Relaxed structures from a DFT study of an O vacancy in a stack of amorphous HfO2 between Ru(0001) electrodes

They can include metastable forms and reference structures, such as a clean host or a free molecule. Learned potentials proposed many of the starting structures, and made any amorphous part.

A periodic cell (Hf43O85Ru75), relaxed in HSE06:
203
Lattice="9.7515 0 0 0.3751 9.7442 0 0.8912 0.2495 27.3937" pbc="T T T"
Ru 4.969 1.602 0.011
Ru 2.964 3.462 0.024
Ru 7.25 9.43 0.021
Ru 9.454 0.308 0.113
Ru 2.284 0.936 0.079
Ru 7.545 2.272 0.076
Ru 5.758 4.147 0.058
Ru 8.275 4.801 0.094
Ru 9.058 7.367 0.092
Ru 1.909 8.095 0.067
Ru 0.376 2.809 0.155
Ru 4.554 3.084 2.043
Ru 2.69 5.051 2.005
Ru 5.306 5.712 2.021
Ru 3.444 7.624 2.033
Ru 6.064 8.282 2.042
Ru 3.82 0.47 2.057
Ru 6.43 1.147 2.066
Ru 9.813 4.391 2.136
Ru 7.923 6.326 2.068
Ru 0.809 6.968 2.073
Ru 8.675 8.916 2.097
Ru 1.581 9.573 2.091
Ru 9.05 1.77 2.154
Ru 1.932 2.423 2.163
Ru 7.204 3.705 2.205
Ru 9.436 0.253 4.22
Ru 2.344 0.892 4.205
Ru 4.953 1.554 4.19
Ru 7.571 2.18 4.219
Ru 0.434 2.868 4.213
Ru 3.064 3.572 4.176
Ru 5.667 4.217 4.16
Ru 8.331 4.838 4.209
Ru 1.232 5.491 4.19
Ru 3.831 6.106 4.188
Ru 6.435 6.774 4.189
Ru 9.084 7.417 4.217
Ru 1.931 8.066 4.216
Ru 4.578 8.725 4.191
Ru 7.178 9.363 4.195
Ru 3.81 0.45 6.333
Ru 6.442 1.126 6.328
Ru 9.077 1.773 6.327
Ru 1.957 2.424 6.269
Ru 4.571 3.102 6.263
Ru 7.161 3.732 6.287
Ru 9.819 4.401 6.314
Ru 2.694 5.051 6.319
Ru 5.328 5.692 6.335
Ru 7.947 6.31 6.307
Ru 0.819 6.991 6.348
Ru 3.448 7.641 6.303
Ru 6.035 8.277 6.342
Ru 1.555 9.581 6.333
Ru 8.671 8.937 6.36
Ru 3.115 3.524 8.245
Ru 4.977 1.677 8.314
Ru 7.472 2.252 8.311
Ru 0.56 2.87 8.304
Ru 5.668 4.131 8.31
Ru 8.342 4.67 8.342
Ru 1.965 8.11 8.33
Ru 9.432 0.209 8.44
Ru 2.299 0.94 8.396
Ru 1.215 5.477 8.409
Ru 6.521 6.805 8.402
Ru 9.023 7.395 8.366
Ru 4.516 8.705 8.402
Ru 7.091 9.427 8.38
Ru 3.815 6.099 8.461
O 1.627 2.146 10.056
O 8.737 3.584 10.208
O 7.676 7.127 10.223
O 6.464 0.308 10.441
O 1.258 5.335 10.555
O 9.195 0.227 10.719
O 3.713 5.908 10.714
Hf 8.912 5.55 10.925
Hf 2.134 7.309 10.874
Hf 5.665 6.344 11.035
Hf 4.498 0.25 11.127
Hf 2.777 3.806 11.056
Hf 9.666 2.104 11.169
O 4.088 2.207 11.523
Hf 8.115 8.776 11.455
O 6.992 4.983 11.575
O 9.923 7.404 11.61
O 3.027 9.055 11.659
O 5.864 8.209 11.803
O 1.211 3.262 12.204
O 3.482 4.268 12.898
O 9.195 4.972 12.914
O 5.349 6.126 13.134
O 2.257 7.029 13.069
O 7.986 7.149 13.081
O 9.159 1.841 13.23
O 4.495 0.377 13.274
O 7.632 9.564 13.329
O 6.228 3.152 13.624
Hf 4.372 2.514 13.677
Hf 7.207 4.85 13.666
Hf 10.037 6.727 13.694
Hf 2.869 9.359 13.721
O 2.271 1.627 13.836
Hf 6.215 8.011 13.889
Hf 0.832 3.047 14.218
Hf 3.578 5.913 14.261
O 10.47 8.819 14.321
O 1.453 5.084 14.559
O 4.27 8.017 14.559
Hf 8.418 0.665 14.732
O 6.778 6.283 15.13
O 8.551 3.96 15.18
O 4.297 4.306 15.261
O 4.405 1.673 15.686
O 9.935 1.614 15.789
O 9.571 6.689 15.776
O 6.449 8.751 15.867
O 2.718 9.554 15.859
O 2.636 6.815 16.046
O 2.004 3.22 16.138
O 7.335 1.601 16.167
O 8.895 9.016 16.438
Hf 1.162 8.397 16.463
Hf 4.673 9.553 16.47
Hf 1.313 5.236 16.645
Hf 7.64 7.136 16.703
Hf 4.047 3.268 16.927
Hf 7.961 3.463 17.011
Hf 1.042 2.037 17.552
O 5.922 3.641 17.738
O 9.919 3.903 17.704
O 5.311 6.586 17.697
O 3.029 4.874 17.803
O 7.786 5.418 17.756
Hf 7.488 0.368 17.87
O 5.507 0.724 18.027
O 1.177 6.941 17.976
O 1.111 9.731 18.131
O 3.873 8.887 18.211
O 3.011 1.889 18.251
O 8.567 2.007 18.436
Hf 3.347 6.855 18.371
O 7.496 8.165 18.486
Hf 6.085 5.291 18.97
Hf 4.282 0.706 19.631
O 8.691 9.788 19.939
O 4.299 6.036 20.031
Hf 1.094 9.111 20.031
O 2.416 7.566 20.096
O 7.428 6.201 20.338
O 8.541 3.896 20.442
O 1.675 4.712 20.441
O 5.488 8.714 20.45
O 5.683 4.096 20.641
Hf 9.693 5.542 20.614
Hf 7.495 8.235 20.6
O 6.234 1.334 20.716
O 10.354 1.34 20.849
O 9.598 7.644 20.777
Hf 8.338 1.938 20.889
O 3.743 2.383 20.945
O 3.07 9.685 20.934
Hf 3.437 4.53 21.359
Hf 4.001 7.703 21.446
Hf 6.943 4.969 22.031
Hf 2.204 1.593 22.18
Hf 5.439 2.268 22.348
O 5.691 6.645 22.264
O 7.418 2.946 22.512
O 8.985 5.531 22.48
O 2.958 6.163 22.468
O 7.423 8.456 22.705
O 2.217 3.475 22.803
O 8.722 0.888 22.878
O 4.937 4.13 22.943
O 4.056 1.085 23.135
O 3.974 8.287 23.405
O 10.381 7.375 23.94
Hf 9.003 8.828 23.853
O 1.709 1.232 24.114
O 7.017 5.304 24.116
Hf 6.085 7.374 24.142
O 9.444 3.587 24.371
Hf 2.657 6.83 24.377
Hf 8.073 2.117 24.499
O 6.085 2.306 24.498
Hf 9.193 5.677 24.583
Hf 1.686 3.191 24.901
Hf 3.863 9.909 24.895
O 7.978 7.388 25.042
Hf 5.43 4.231 25.055
O 1.541 5.289 25.087
O 4.585 6.207 25.067
O 3.613 3.534 25.331
O 5.62 8.992 25.283
O 8.249 0.273 25.36
O 2.548 8.513 25.455
Ru 4.689 6.333 27.328
Ru 7.418 7.027 27.342
Ru 1.987 5.651 27.361
Ru 5.482 8.975 27.378

A periodic cell (Hf43O86Ru75), relaxed in HSE06:
204
Lattice="9.7515 0 0 0.3751 9.7442 0 0.8912 0.2495 27.3937" pbc="T T T"
Ru 4.93 1.576 0.004
Ru 2.936 3.427 0.033
Ru 9.411 0.283 0.083
Ru 2.264 0.902 0.096
Ru 7.513 2.236 0.085
Ru 5.726 4.11 0.071
Ru 8.251 4.76 0.102
Ru 9.013 7.326 0.075
Ru 1.881 8.077 0.051
Ru 0.353 2.779 0.158
Ru 4.517 3.049 2.049
Ru 2.659 5.016 2.006
Ru 5.266 5.675 2.031
Ru 3.408 7.589 2.027
Ru 6.033 8.247 2.026
Ru 3.783 0.434 2.063
Ru 6.397 1.1 2.051
Ru 9.015 1.739 2.142
Ru 9.778 4.355 2.139
Ru 7.885 6.284 2.067
Ru 0.779 6.934 2.056
Ru 8.636 8.883 2.08
Ru 1.537 9.539 2.08
Ru 1.896 2.393 2.158
Ru 7.166 3.665 2.194
Ru 9.389 0.211 4.202
Ru 2.301 0.849 4.188
Ru 4.913 1.518 4.184
Ru 7.523 2.141 4.216
Ru 0.386 2.833 4.2
Ru 3.029 3.534 4.186
Ru 5.621 4.171 4.163
Ru 8.286 4.798 4.207
Ru 1.198 5.449 4.185
Ru 3.784 6.062 4.19
Ru 6.396 6.733 4.187
Ru 9.038 7.382 4.202
Ru 1.893 8.026 4.206
Ru 4.536 8.685 4.186
Ru 7.138 9.321 4.182
Ru 1.896 2.372 6.236
Ru 3.759 0.413 6.327
Ru 6.396 1.079 6.325
Ru 9.025 1.727 6.315
Ru 4.523 3.076 6.306
Ru 7.108 3.689 6.298
Ru 9.776 4.364 6.31
Ru 5.289 5.648 6.35
Ru 7.904 6.27 6.297
Ru 0.774 6.947 6.332
Ru 3.409 7.589 6.304
Ru 5.999 8.237 6.332
Ru 1.511 9.534 6.321
Ru 2.662 4.999 6.358
Ru 8.634 8.896 6.352
Ru 4.946 1.613 8.318
Ru 7.417 2.198 8.308
Ru 0.467 2.837 8.267
Ru 3.009 3.406 8.313
Ru 5.645 4.093 8.329
Ru 1.925 8.062 8.317
Ru 9.401 0.172 8.437
Ru 2.266 0.857 8.362
Ru 8.305 4.622 8.35
Ru 1.186 5.459 8.404
Ru 6.489 6.765 8.399
Ru 8.977 7.359 8.361
Ru 4.477 8.665 8.383
Ru 7.066 9.383 8.374
Ru 3.793 6.073 8.46
O 1.769 2.351 9.886
O 8.823 3.587 10.23
O 7.706 7.122 10.213
O 6.49 0.301 10.418
O 1.297 5.35 10.545
O 9.238 0.264 10.707
O 3.755 5.929 10.72
Hf 2.171 7.339 10.894
Hf 8.957 5.565 10.954
Hf 2.866 3.894 11.104
Hf 5.721 6.344 11.069
Hf 4.541 0.275 11.183
Hf 9.788 2.127 11.163
O 4.128 2.24 11.5
Hf 8.165 8.785 11.453
O 7.045 4.964 11.569
O 9.969 7.43 11.602
O 3.061 9.085 11.659
O 5.919 8.215 11.809
O 1.318 3.251 12.207
O 3.558 4.294 12.917
O 9.269 4.966 12.912
O 2.301 7.001 13.047
O 8.038 7.118 13.035
O 5.409 6.118 13.136
O 9.237 1.843 13.205
O 4.556 0.412 13.263
O 7.706 9.543 13.328
O 6.29 3.14 13.612
Hf 4.43 2.529 13.704
Hf 7.276 4.832 13.673
Hf 10.095 6.73 13.727
O 2.326 1.635 13.848
Hf 2.888 9.37 13.76
Hf 6.286 7.988 13.901
Hf 0.884 3.043 14.261
Hf 3.627 5.933 14.293
O 10.544 8.815 14.312
O 4.322 8.024 14.51
O 1.507 5.076 14.568
Hf 8.477 0.681 14.746
O 6.846 6.273 15.116
O 8.601 3.939 15.17
O 4.352 4.303 15.254
O 4.456 1.683 15.672
O 9.985 1.614 15.82
O 9.616 6.686 15.783
O 6.488 8.724 15.857
O 2.773 9.553 15.856
O 2.69 6.818 16.019
O 7.379 1.593 16.156
O 2.037 3.213 16.169
O 8.936 9.013 16.408
Hf 1.208 8.418 16.516
Hf 4.738 9.559 16.478
Hf 1.372 5.233 16.668
Hf 7.669 7.125 16.732
Hf 4.078 3.266 16.928
Hf 7.999 3.456 17.021
Hf 1.071 2.013 17.651
O 5.956 3.617 17.738
O 9.95 3.905 17.719
O 5.375 6.581 17.69
O 3.103 4.886 17.808
O 7.812 5.404 17.76
Hf 7.55 0.349 17.881
O 5.575 0.705 17.999
O 1.254 6.921 17.954
O 3.077 1.896 18.238
O 3.927 8.868 18.168
O 1.109 9.735 18.161
O 8.562 2.018 18.441
Hf 3.39 6.891 18.388
O 7.568 8.165 18.491
Hf 6.088 5.271 18.971
Hf 4.348 0.791 19.64
O 8.676 9.811 20.022
O 4.329 6.091 20.053
O 2.447 7.607 20.092
Hf 1.084 9.108 20.22
O 7.362 6.21 20.328
O 8.402 3.956 20.354
O 1.657 4.761 20.396
O 5.537 8.753 20.454
O 10.392 1.602 20.591
Hf 9.642 5.518 20.57
O 9.551 7.547 20.6
Hf 7.497 8.216 20.642
O 6.178 1.42 20.69
O 5.596 4.123 20.669
Hf 8.342 2.006 20.838
O 3.21 9.769 20.795
O 3.679 2.436 20.955
Hf 3.381 4.544 21.329
Hf 4.01 7.779 21.44
Hf 6.897 5.025 22.023
Hf 2.074 1.458 22.128
Hf 5.37 2.343 22.311
O 5.78 6.796 22.293
O 1.271 9.301 22.275
O 7.334 3.044 22.493
O 8.968 5.51 22.46
O 2.976 6.2 22.463
O 8.725 1.17 22.764
O 2.132 3.438 22.783
O 7.715 8.453 22.757
O 4.877 4.211 22.967
O 4.025 1.098 23.096
O 4.011 8.314 23.436
Hf 9.447 9.04 23.572
O 10.356 7.28 24.036
O 7.008 5.343 24.115
O 1.732 1.277 24.201
Hf 6.191 7.454 24.191
Hf 8.04 2.162 24.425
Hf 2.658 6.846 24.35
O 6.047 2.341 24.5
O 9.409 3.627 24.467
Hf 9.133 5.731 24.574
Hf 1.695 3.239 24.784
Hf 3.855 9.913 24.822
Hf 5.4 4.273 25.025
O 4.615 6.263 25.1
O 8.522 0.337 25.212
O 1.6 5.307 25.167
O 7.945 7.32 25.273
O 5.648 9.06 25.31
O 3.609 3.513 25.358
O 2.525 8.527 25.448
Ru 4.664 6.314 27.323
Ru 7.384 6.977 27.343
Ru 1.96 5.612 27.359
Ru 5.442 8.962 27.377
Ru 8.118 9.643 27.369
